Relaxed structures: AgY on amorphous HfO2

The learned potential PET-MAD made the oxide and the electrode by melting and quenching. DFT then relaxed the atoms toward forces of 0.1 eV/Å.

A periodic stack of oxide and electrode (Ag24Hf42O84Y24), relaxed in r2SCAN:
174
Lattice="10.5 0 0 0 10.5 0 0 0 25.9808" pbc="T T T"
O 6.176 4.897 0.068
O 9.635 0.206 0.166
O 6.815 0.82 0.216
Hf 8.176 5.425 0.179
O 3.895 3.562 0.306
O 1.308 6.075 0.303
Hf 2.949 1.726 0.406
Hf 6.229 2.84 0.851
O 8.213 3.408 0.85
O 4.091 8.579 1.137
Hf 5.351 10.22 1.131
Hf 5.518 6.792 1.312
O 1.471 8.47 1.315
O 6.775 8.733 1.29
O 3.602 6.148 1.392
O 9.407 8.203 1.42
O 9.692 5.407 1.459
Hf 10.297 3.495 1.672
O 2.29 0.311 1.792
O 4.691 1.654 1.779
O 1.91 2.892 1.848
Hf 0.004 9.958 1.814
O 7.384 6.136 2.09
Hf 0.445 6.835 2.212
O 5.43 4.323 2.37
Hf 3.333 4.417 2.388
O 10.313 1.514 2.502
O 8.623 10.096 2.839
O 6.905 2.19 2.867
O 1.009 4.878 3.025
Hf 7.842 8.08 2.975
Hf 3.039 9.088 3.072
O 5.142 10.095 3.138
O 5.573 7.437 3.277
Hf 1.804 1.52 3.521
Hf 7.051 4.457 3.601
O 1.952 7.399 3.558
O 9.009 3.566 3.669
O 0.981 9.876 3.722
Hf 8.602 1.369 3.806
O 3.448 2.824 3.908
O 9.568 7.285 3.878
Hf 5.153 1.488 4.01
O 3.493 5.351 4.13
O 3.21 0.332 4.395
Hf 0.312 4.174 4.84
O 7.132 5.969 4.881
O 7.421 8.576 4.888
O 0.695 2.283 4.959
O 5.861 3.548 4.961
O 3.643 8.458 5.075
O 6.963 1.13 5.16
O 9.343 0.263 5.359
Hf 2.559 6.692 5.435
Hf 5.603 7.633 5.377
Hf 0.233 9.235 5.576
Hf 3.944 3.992 5.712
Hf 8.688 6.794 5.952
O 4.432 1.752 6.099
O 1.892 4.724 6.062
O 9.575 4.991 6.087
O 0.691 7.257 6.062
O 4.519 6.014 6.196
O 5.527 9.603 6.412
Hf 7.662 10.069 6.396
Hf 3.557 10.389 6.494
O 1.471 10.18 6.737
O 9.172 8.686 6.823
Y 6.397 2.527 7.127
O 6.795 7.358 7.176
Y 0.39 5.51 7.953
Y 5.443 5.734 8.249
Ag 2.771 8.22 8.434
Y 5.58 9.171 8.691
Y 8.447 7.732 8.917
Y 0.664 0.044 9.018
Ag 7.95 0.652 9.107
Ag 8.049 4.512 9.157
Y 3.006 3.117 9.301
Ag 10.22 2.854 9.548
Ag 3.488 0.305 9.727
Ag 2.786 5.958 9.798
Ag 5.798 2.616 10.007
Ag 0.536 7.674 10.493
Ag 6.131 7.452 11.017
Ag 1.5 1.974 11.625
Ag 8.562 6.167 11.587
Ag 8.694 8.936 11.565
Ag 9.459 0.99 11.683
Y 3.281 8.25 11.671
Y 6.174 0.011 11.777
Y 0.794 4.81 11.873
Y 7.741 3.335 12.012
Y 4.657 5.065 12.044
Ag 4.14 2.159 12.337
Y 2.124 0.184 13.813
Y 10.318 7.788 13.787
Ag 2.562 6.393 13.945
Y 6.643 7.643 13.956
Ag 8.215 10.343 14.006
Ag 8.788 5.153 14.246
Y 9.796 2.299 14.505
Ag 5.997 4.215 14.701
Y 2.861 3.447 14.943
Y 5.598 1.228 14.995
Ag 4.237 9.095 15.277
Ag 10.331 9.977 15.928
Ag 1.798 7.991 16.122
Y 4.456 6.312 16.249
Ag 7.58 6.38 16.462
Ag 8.035 0.854 16.695
Y 0.061 5.478 16.917
Ag 0.161 2.281 17.248
Y 2.477 0.406 17.343
Y 7.308 3.627 17.372
Y 6.22 9.198 17.652
O 10.212 6.307 18.955
Y 9.391 10.28 19
O 7.768 8.388 19.189
O 6.985 4.482 19.333
Hf 8.088 6.297 19.256
O 2.95 1.11 19.383
O 5.339 9.803 19.831
Hf 1.175 2.103 19.913
O 1.466 4.058 20.225
O 9.813 1.543 20.432
O 6.441 6.635 20.607
Hf 0.601 5.913 20.735
Hf 4.31 0.796 20.869
O 4.549 3.088 20.902
Hf 6.678 8.701 20.94
O 9.047 5.611 21.08
O 8.614 9.878 21.126
Hf 6.077 4.569 21.167
O 2.627 6.09 21.253
O 2.896 9.701 21.567
O 7.477 3.239 21.746
O 2.163 1.967 21.781
O 0.621 7.754 21.796
O 6.396 0.571 21.949
Hf 8.355 1.356 21.893
Hf 2.88 3.977 21.869
O 4.953 8.021 22.35
Hf 2.91 7.775 22.384
O 0.518 4.839 22.579
O 4.574 4.939 22.618
O 7.749 8.069 22.61
Hf 9.689 8.871 22.645
Hf 8.838 4.552 22.755
O 0.223 0.136 23.031
O 4.208 1.004 22.966
Hf 2.351 0.267 23.243
O 9.483 2.656 23.155
O 6.975 5.4 23.185
Hf 6.256 7.297 23.757
O 8.211 0.538 23.875
O 2.708 3.858 23.96
O 2.228 6.537 23.981
Hf 5.931 0.759 24.065
O 2.617 8.959 24.163
O 9.566 8.507 24.535
Hf 10.12 1.427 24.611
O 5.859 2.764 24.645
Hf 4.697 4.477 24.598
Hf 1.031 4.959 24.561
O 9.434 5.278 24.57
O 6.276 9.283 24.617
O 1.642 1.179 24.941
O 4.666 6.689 25.07
O 4.272 0.497 25.483
O 7.409 7.172 25.479
Hf 8.12 9.257 25.641
O 0.246 3.204 25.681
Hf 2.715 7.495 25.777

A periodic stack of oxide and electrode (Ag24Hf42O84Y24), relaxed in r2SCAN:
174
Lattice="10.5 0 0 0 10.5 0 0 0 25.4128" pbc="T T T"
Hf 0.756 4.099 0.044
O 4.578 9.598 0.029
O 5.313 4.074 0.117
O 7.347 5.9 0.218
Hf 1.036 0.543 0.29
O 9.333 0.485 0.554
Hf 4.395 5.875 0.606
O 2.884 7.484 0.638
O 9.176 7.657 0.574
O 7.144 9.225 0.572
Hf 7.819 4.08 0.964
Hf 0.753 7.423 1.096
O 5.255 1.614 1.192
Hf 3.672 3.027 1.195
Hf 7.407 7.418 1.639
O 2.29 9.997 1.647
O 9.714 3.557 1.694
O 5.353 7.377 1.679
O 1.766 3.58 1.823
Hf 3.972 8.902 1.941
O 0.667 1.22 2.184
O 4.247 4.853 2.326
O 7.397 2.739 2.441
Hf 9.114 1.403 2.458
O 0.419 6.003 2.545
O 7.569 5.393 2.697
O 7.47 0.281 2.858
O 0.473 8.438 2.88
O 4.78 10.291 3.054
Hf 5.828 1.571 3.165
O 3.881 2.453 3.185
O 8.351 8.109 3.243
Hf 1.216 10.206 3.427
Hf 0.589 4.023 3.471
O 3.201 8.362 3.772
O 9.784 0.088 3.979
O 9.357 2.725 4.108
Hf 4.127 4.207 4.245
Hf 9.919 7.143 4.215
Hf 7.868 4.172 4.33
O 2.261 5.044 4.377
O 5.971 3.273 4.505
O 9.706 5.179 4.57
Hf 7.765 9.688 4.609
O 6.001 8.475 4.703
O 2.472 0.22 4.883
O 6.139 0.613 5.032
O 1.151 2.595 4.976
Hf 4.35 9.739 5.062
Hf 2.743 6.888 5.169
O 4.619 5.898 5.468
O 0.87 7.579 5.541
O 8.428 7.942 5.725
O 7.407 5.322 5.917
Hf 9.72 1.841 6.03
Hf 6.426 7.034 6.041
O 3.958 3.176 6.13
O 8.626 0.125 6.222
O 7.83 2.739 6.232
Hf 2.408 1.768 6.323
Hf 5.828 2.079 6.544
O 3.562 8.437 6.465
O 4.231 0.637 6.668
O 0.732 0.986 7.123
Y 3.963 4.895 7.665
Y 8.567 9.063 7.741
Ag 0.753 4.308 7.827
Y 8.113 4.335 7.885
Y 1.573 7.758 7.874
Y 4.714 9.544 8.224
Ag 6.55 7.325 8.916
Ag 5.735 2.87 9.188
Y 0.581 1.641 9.254
Ag 9.71 6.396 9.435
Ag 3.783 7.302 9.978
Ag 10.436 9.198 10.09
Ag 2.662 9.902 10.197
Y 6.957 0.433 10.292
Y 1.911 5.081 10.44
Y 5.751 5.259 10.821
Y 3.819 2.028 11.329
Ag 9.344 1.227 11.646
Y 8.246 7.842 11.679
Y 9.226 4.445 11.799
Ag 1.069 2.724 12.213
Ag 6.825 2.671 12.186
Ag 0.671 7.128 12.186
Y 4.836 8.997 12.372
Ag 3.537 6.416 12.625
Y 1.253 10.186 12.695
Ag 7.554 10.356 13.218
Ag 6.67 6.014 13.485
Ag 4.666 4.002 13.691
Y 1.756 4.808 14.347
Ag 2.638 1.951 14.408
Ag 9.354 6.096 14.357
Ag 9.7 8.915 14.386
Y 5.567 1.348 14.625
Y 9.464 2.197 14.591
Ag 1.778 7.789 14.72
Ag 3.857 9.513 15.17
Ag 4.486 6.288 15.345
Y 6.723 8.42 15.531
Y 7.394 4.851 16.169
Y 1.295 0.158 16.302
Ag 8.685 10.465 16.538
Ag 10.468 4.502 16.637
Ag 6.917 2.07 17.006
Y 4.009 3.667 17.048
Y 9.955 7.511 17.093
Y 3.166 7.671 17.535
O 1.311 0.832 18.413
Y 9.811 2.261 18.633
O 3.488 5.329 18.711
O 1.267 7.221 18.753
O 3.99 2.464 18.955
Hf 1.504 5.253 18.975
O 9.255 8.211 19.168
Hf 0.69 9.406 19.259
O 4.563 7.895 19.428
Hf 7.966 10.099 19.38
O 7.737 1.697 19.458
Hf 5.255 5.914 19.55
O 1.225 3.208 19.631
O 5.88 10.498 19.647
O 6.273 4.164 19.768
O 9.807 0.275 19.861
Hf 2.471 1.586 19.885
Hf 5.801 2.083 19.953
O 9.449 4.132 20.066
O 2.549 9.911 20.154
Hf 4.471 9.511 20.595
O 7.088 6.402 20.785
O 1.707 5.302 21.101
Hf 8.989 7.593 21.099
O 0.391 8.451 21.1
O 7.696 9.031 21.117
O 4.129 1.142 21.242
Hf 7.81 4.307 21.203
O 4.453 5.9 21.475
Hf 0.416 3.712 21.56
O 1.651 2.004 21.793
O 6.528 2.712 21.808
O 9.238 5.684 22.141
O 9.166 2.89 22.295
O 4.861 8.667 22.413
Hf 6.048 6.883 22.542
Hf 2.826 5.45 22.813
Hf 0.838 9.057 22.9
O 3.908 3.604 23.015
Hf 3.171 1.653 23.138
O 6.858 5.009 23.075
O 2.164 7.422 23.195
O 9.712 7.949 23.266
O 1.23 4.263 23.352
O 2.577 10.133 23.42
O 10.162 0.119 23.457
Hf 5.823 3.301 23.628
O 7.427 7.66 23.701
O 5.075 1.355 23.8
O 7.636 0.223 23.853
Hf 9.022 1.835 23.948
O 4.584 6.586 24.041
Hf 3.663 8.483 24.07
Hf 8.889 6.14 24.152
O 9.119 4.164 24.724
Hf 8.803 9.274 24.684
O 0.307 2.232 24.797
O 7.278 2.446 24.979
O 0.295 6.042 25.105
O 2.725 1.794 25.205
O 0.655 9.075 25.162
Hf 6.153 0.42 25.252
O 2.814 4.79 25.313

A periodic stack of oxide and electrode (Ag24Hf42O84Y24), relaxed in r2SCAN:
174
Lattice="10.5 0 0 0 10.5 0 0 0 25.4861" pbc="T T T"
Hf 5.537 1.342 0.018
Hf 0.428 1.379 0.144
Hf 8.21 4.405 0.084
Hf 3.253 8.854 0.065
Hf 8.656 9 0.139
Hf 5.562 6.429 0.399
O 1.978 0.09 0.549
O 6.903 8.273 0.874
O 4.534 10.223 0.874
O 9.802 7.58 1.028
O 6.967 0.642 1.341
O 1.956 2.716 1.258
O 1.473 5.309 1.279
O 1.81 7.835 1.29
O 6.844 5.192 1.513
O 4.285 7.622 1.545
O 4.526 2.174 1.697
O 4.086 4.989 1.665
O 9.391 4.619 1.772
O 10.169 1.99 1.939
O 9.322 9.895 1.889
Hf 2.924 0.839 2.279
Hf 5.971 9.464 2.394
Hf 0.642 3.813 2.507
Hf 2.804 6.461 2.578
Hf 8.408 1.213 2.664
Hf 0.052 8.41 2.735
Hf 5.369 3.643 2.787
O 7.295 2.982 2.914
O 1.484 9.924 3.078
Hf 8.089 5.127 3.361
O 8.89 6.983 3.421
O 4.293 10.257 3.401
O 1.966 1.926 3.747
O 2.192 4.672 3.764
O 1.061 6.973 3.796
O 7.352 10.43 3.795
O 5.922 5.241 3.886
O 5.892 8.264 3.909
O 9.713 4.021 4.196
O 3.453 7.218 4.437
O 4.626 2.848 4.514
O 9.509 1.25 4.576
O 9.922 9.146 4.625
Hf 0.911 0.185 4.879
Hf 4.399 8.963 5.088
Hf 2.623 3.238 5.249
Hf 8.95 7.402 5.407
O 7.747 5.795 5.454
Hf 1.864 6.276 5.606
Hf 8.071 0.132 5.714
O 2.707 10.179 5.696
Hf 5.634 5.761 5.775
Hf 9.878 2.926 5.911
O 5.882 10.476 6.01
O 1.139 1.922 6.085
O 7.626 2.181 6.122
O 3.593 5.081 6.065
O 1.016 4.428 6.2
Hf 5.56 1.986 6.283
O 5.378 7.633 6.427
O 0.006 6.946 6.545
O 8.136 8.78 6.62
O 3.578 2.474 6.897
O 5.859 4.124 6.971
Y 2.365 0.715 7.73
Y 6.213 8.849 8.029
Ag 2.764 7.685 8.102
Y 0.04 5.221 8.189
Y 10.178 8.838 8.166
Y 3.869 4.305 8.29
Y 7.495 3.456 8.378
Ag 8.003 0.502 8.943
Ag 5.27 1.266 9.059
Ag 10.169 2.126 9.1
Ag 7.712 6.28 9.338
Ag 4.886 6.735 9.875
Ag 1.617 3.519 10.375
Y 3.669 9.433 10.479
Y 1.859 6.529 10.684
Ag 9.589 7.657 10.796
Ag 1.521 0.728 10.979
Ag 6.136 4.72 11.247
Ag 6.306 0.116 11.314
Y 9.206 0.215 11.688
Y 9.242 4.585 11.689
Y 4.17 2.306 11.814
Y 6.746 7.769 12.058
Ag 7.194 2.508 12.463
Ag 3.943 7.135 12.613
Ag 2.416 4.59 12.883
Y 1.024 2.149 13.691
Y 9.914 7.817 13.782
Y 2.659 9.534 13.807
Y 6.242 0.232 14.343
Ag 10.488 4.859 14.403
Ag 7.745 6.123 14.49
Y 4.868 4.982 14.559
Ag 2.072 6.715 14.64
Ag 9.356 0.109 14.842
Ag 3.828 2.001 14.936
Y 8.193 3.194 15.187
Ag 5.031 8.009 15.23
Ag 2.144 3.983 16.078
Ag 0.781 8.97 16.178
Ag 7.59 1.078 17
Ag 6.752 5.642 16.991
Y 7.435 8.559 16.998
Y 3.794 10.312 17.078
Y 0.342 1.419 17.209
Y 9.805 5.838 17.16
Y 2.945 6.858 17.363
Y 5.284 3.224 17.584
O 1.982 0.49 18.337
O 0.744 6.987 18.521
O 3.199 8.5 18.862
Hf 8.562 2.912 19.13
Hf 1.172 9.038 19.104
O 4.644 0.384 19.227
O 7.043 8.362 19.318
O 10.371 2.03 19.436
O 3.946 3.123 19.397
O 9.198 4.999 19.381
O 6.567 3.326 19.563
Hf 7.321 6.276 19.827
Hf 5.005 8.757 19.817
Hf 2.919 1.462 19.916
O 7.865 1.099 20.003
O 5.242 6.615 20.013
O 9.95 9.777 20.002
Hf 4.013 4.952 20.276
O 2.121 5.303 20.364
Hf 0.32 6.111 20.371
Hf 6.026 1.616 20.622
O 1.924 10.247 20.687
O 8.864 7.291 20.864
Hf 8.168 9.332 20.944
O 1.131 7.839 21.049
O 6.17 10.002 21.188
Hf 0.042 0.937 21.25
O 1.779 2.23 21.452
O 4.176 1.324 21.605
O 4.061 8.548 21.665
O 7.106 5.433 21.757
O 4.563 4.27 21.977
O 10.168 5.43 22.154
O 8.854 0.141 22.283
O 9.731 2.473 22.343
Hf 2.167 8.946 22.35
O 6.689 2.417 22.368
O 7.24 8.192 22.651
O 1.164 0.156 23.004
Hf 8.516 6.476 22.969
Hf 2.826 1.449 23.099
Hf 5.534 9.193 23.079
Hf 6.135 4.278 23.186
Hf 0.058 3.965 23.473
Hf 8.242 1.714 23.581
O 3.615 10.091 23.728
O 6.49 0.221 24.069
O 9.561 7.924 24.084
O 1.932 7.985 24.146
O 1.487 2.575 24.248
O 1.727 5.121 24.246
O 4.039 2.395 24.495
O 7.088 5.881 24.456
O 4.849 7.905 24.514
O 4.694 4.993 24.688
O 9.693 5.478 24.662
O 9.302 0.356 24.926
O 6.825 2.916 25.009
O 9.552 2.869 24.99
Hf 0.679 6.773 25.225
Hf 2.966 4.042 25.414
